Relaxed structures: I-42d AgInS2(110) on F-43m ThNiSn(110)

2 cells of AgInS2(110) on 3 of ThNiSn(110), with [1-10] along [1-1-2]; the film is strained by +0.9% and −3.6% in the plane and +1.1% along its normal. The learned potential PET-MAD placed the film on the substrate, for up to three pairs of terminations. DFT then relaxed up to 6 Å on each side of the interface, with the rest of the substrate held and the rest of the film rigid, and the same atoms of each slab alone.

The interface (22 Ag, 22 In, 30 Ni, 44 S, 30 Sn and 30 Th atoms), relaxed in r2SCAN+rVV10:
178
Lattice="4.6261 6.5422 0 -9.2521 6.5422 0 0 0 57.6" pbc="T T F"
Sn -6.945 6.664 6.643
Sn -2.319 6.664 6.643
Sn 2.307 6.664 6.643
Th -2.319 3.347 6.758
Th 2.307 3.347 6.758
Th -2.319 9.889 6.758
Ni -0.005 1.612 6.899
Ni -4.631 8.154 6.899
Ni -0.005 8.154 6.899
Th -0.003 0.032 8.973
Sn -4.626 3.307 9.012
Sn 0 3.307 9.012
Ni -2.317 4.887 8.997
Ni 2.309 4.887 8.997
Th -4.629 6.574 8.973
Th -0.003 6.575 8.973
Sn -4.626 9.849 9.012
Ni -2.317 11.429 8.997
Ni 0 1.636 11.319
Th -2.313 3.271 11.319
Th 2.313 3.271 11.319
Sn -6.939 6.542 11.319
Sn -2.313 6.542 11.319
Sn 2.313 6.542 11.319
Ni -4.626 8.178 11.319
Ni 0 8.178 11.319
Th -2.313 9.813 11.319
Th 0 0 13.632
Sn -4.626 3.271 13.632
Sn 0 3.271 13.632
Ni -6.939 4.907 13.632
Ni -2.313 4.907 13.632
Ni 2.313 4.907 13.632
Th -4.626 6.542 13.632
Th 0 6.542 13.632
Sn -4.626 9.813 13.632
Ni 0 1.636 15.945
Th -2.313 3.271 15.945
Th 2.313 3.271 15.945
Sn -6.939 6.542 15.945
Sn -2.313 6.542 15.945
Sn 2.313 6.542 15.945
Ni -4.626 8.178 15.945
Ni 0 8.178 15.945
Th -2.313 9.813 15.945
Th 0 0 18.258
Sn -4.626 3.271 18.258
Sn 0 3.271 18.258
Ni -6.939 4.907 18.258
Ni -2.313 4.907 18.258
Ni 2.313 4.907 18.258
Th -4.626 6.542 18.258
Th 0 6.542 18.258
Sn -4.626 9.813 18.258
Ni 0 1.636 20.571
Th -2.313 3.271 20.571
Th 2.313 3.271 20.571
Sn -6.939 6.542 20.571
Sn -2.313 6.542 20.571
Sn 2.313 6.542 20.571
Ni -4.626 8.178 20.571
Ni 0 8.178 20.571
Th -2.313 9.813 20.571
Th 0 0 22.884
Sn -4.626 3.271 22.884
Sn 0 3.271 22.884
Ni -6.939 4.907 22.884
Ni -2.313 4.907 22.884
Ni 2.313 4.907 22.884
Th -4.626 6.542 22.884
Th 0 6.542 22.884
Sn -4.626 9.813 22.884
Ni 0.055 1.678 25.108
Sn -6.94 6.578 25.121
Ni -4.612 8.197 25.072
Th -2.319 3.247 25.154
Sn -2.216 6.542 25.231
Th -2.348 9.838 25.182
Th -6.874 9.862 25.217
Sn 2.192 6.547 25.304
Ni -0.043 8.184 25.39
Sn -0.015 3.574 27.329
Ni -2.357 4.883 27.327
Ni -6.885 5.114 27.31
Sn -4.614 3.561 27.374
Th -4.54 6.794 27.446
Th -0.038 0.292 27.496
Ni 2.292 5.006 27.531
Sn -4.602 10.086 27.621
Th -0.128 6.743 28.066
S -6.897 7.233 28.675
Ag -2.099 2.661 28.872
S -2.616 6.141 29.299
S 2.546 6.551 29.277
In 1.592 3.735 29.696
Ag -3.302 8.621 29.675
In -2.281 11.215 29.735
S -0.589 9.057 29.782
Ag -5.192 12.119 31.225
S 0.114 5.552 31.278
Ag -2.391 5.04 31.63
In -6.845 8.388 31.566
S -2.055 2.512 31.666
S -4.491 9.272 31.797
S -7.229 5.892 31.852
In 0.411 7.911 31.866
Ag 1.122 5.203 33.567
S -0.937 9.033 33.615
S 1.381 2.653 33.727
Ag -5.736 5.023 33.688
In -3.308 8.347 33.736
In -0.913 1.85 33.77
S -3.359 5.88 33.766
S 3.561 5.929 33.788
S -2.151 2.595 35.764
In -2.202 5.055 35.811
Ag -6.871 8.357 35.819
Ag 0.068 8.357 35.819
S -4.464 9.137 35.764
In -4.515 11.598 35.811
S -6.803 5.827 35.86
S 0.136 5.827 35.86
Ag -1.088 1.809 37.915
In -5.672 5.058 37.914
In 1.267 5.058 37.914
S -3.332 5.824 37.866
S 3.607 5.824 37.866
Ag -3.401 8.351 37.915
S 1.316 2.597 37.964
S -0.997 9.139 37.964
Ag -2.245 5.085 40.022
S -6.777 5.866 39.967
S 0.162 5.866 39.967
In -6.828 8.327 40.014
In 0.111 8.327 40.014
Ag -4.558 11.628 40.022
S -2.177 2.556 40.063
S -4.49 9.098 40.063
In -1.046 1.786 42.118
S 1.294 2.553 42.069
Ag -5.714 5.08 42.118
Ag 1.225 5.08 42.118
In -3.359 8.329 42.118
S -1.019 9.095 42.069
S -3.31 5.868 42.167
S 3.629 5.868 42.167
S -2.151 2.595 44.171
In -2.202 5.055 44.217
Ag -6.871 8.357 44.225
Ag 0.068 8.357 44.225
S -4.464 9.137 44.171
In -4.515 11.598 44.217
S -6.803 5.827 44.266
S 0.136 5.827 44.266
Ag -1.055 1.78 46.286
In -5.679 5.034 46.305
In 1.26 5.034 46.305
S -3.323 5.786 46.317
S 3.615 5.786 46.317
Ag -3.368 8.322 46.286
S 1.352 2.582 46.378
S -0.961 9.125 46.378
S -6.916 5.889 48.264
S 0.023 5.889 48.264
S -2.094 2.676 48.43
In -6.704 8.348 48.417
In 0.235 8.348 48.417
S -4.407 9.218 48.43
Ag -2.475 5.26 48.712
Ag -4.788 11.802 48.712
Ag -5.3 4.965 49.87
Ag 1.639 4.965 49.87
In -0.696 1.398 49.978
In -3.009 7.94 49.978
S 1.408 2.503 50.472
S -0.905 9.045 50.472
S -3.326 5.841 50.999
S 3.613 5.841 50.999

The strained slab of I-42d AgInS2(110) alone (22 Ag, 22 In and 44 S atoms), relaxed in r2SCAN+rVV10:
88
Lattice="4.6261 6.5422 0 -9.2521 6.5422 0 0 0 35.84" pbc="T T F"
S -3.367 5.971 6.937
S 3.566 5.969 6.933
S 1.345 2.621 7.474
S -0.964 9.167 7.472
In -5.25 4.983 7.955
In 1.685 4.979 7.954
Ag -0.89 1.569 8.067
Ag -3.197 8.116 8.066
Ag -2.51 5.37 9.206
Ag -4.822 11.906 9.199
S -6.908 5.875 9.52
S 0.032 5.877 9.521
In -6.852 8.338 9.533
In 0.09 8.339 9.531
S -2.279 2.806 9.669
S -4.594 9.346 9.667
In -1.068 1.934 11.641
S 1.274 2.667 11.571
S -3.292 6.006 11.615
S 3.651 6.006 11.613
In -3.382 8.477 11.641
S -1.038 9.207 11.57
Ag -5.691 5.203 11.666
Ag 1.252 5.207 11.666
S -2.192 2.736 13.676
In -2.243 5.197 13.723
Ag -6.911 8.498 13.73
Ag 0.028 8.498 13.73
S -4.505 9.278 13.676
In -4.556 11.739 13.723
S -6.844 5.968 13.771
S 0.095 5.968 13.771
Ag -1.128 1.95 15.827
In -5.713 5.199 15.826
In 1.226 5.199 15.826
S -3.373 5.965 15.778
S 3.566 5.965 15.778
Ag -3.441 8.492 15.827
S 1.275 2.738 15.876
S -1.038 9.28 15.876
Ag -2.285 5.227 17.934
S -6.818 6.007 17.879
S 0.121 6.007 17.879
In -6.869 8.468 17.926
In 0.071 8.468 17.926
Ag -4.598 11.769 17.934
S -2.218 2.697 17.975
S -4.531 9.239 17.975
In -1.087 1.928 20.029
S 1.253 2.694 19.981
Ag -5.754 5.221 20.03
Ag 1.185 5.221 20.03
In -3.4 8.47 20.029
S -1.06 9.236 19.981
S -3.351 6.009 20.079
S 3.588 6.009 20.079
S -2.192 2.736 22.082
In -2.243 5.197 22.129
Ag -6.911 8.498 22.137
Ag 0.028 8.498 22.137
S -4.505 9.278 22.082
In -4.556 11.739 22.129
S -6.844 5.968 22.178
S 0.095 5.968 22.178
Ag -1.096 1.921 24.198
In -5.72 5.175 24.216
In 1.219 5.175 24.216
S -3.364 5.927 24.229
S 3.575 5.927 24.229
Ag -3.409 8.463 24.198
S 1.311 2.723 24.29
S -1.002 9.266 24.29
S -6.957 6.03 26.176
S -0.017 6.03 26.176
S -2.134 2.817 26.342
In -6.745 8.489 26.329
In 0.195 8.489 26.329
S -4.447 9.359 26.342
Ag -2.516 5.401 26.623
Ag -4.829 11.943 26.623
Ag -5.34 5.106 27.782
Ag 1.599 5.107 27.782
In -0.736 1.539 27.89
In -3.049 8.081 27.89
S 1.368 2.644 28.384
S -0.946 9.186 28.384
S -3.366 5.982 28.911
S 3.573 5.982 28.911
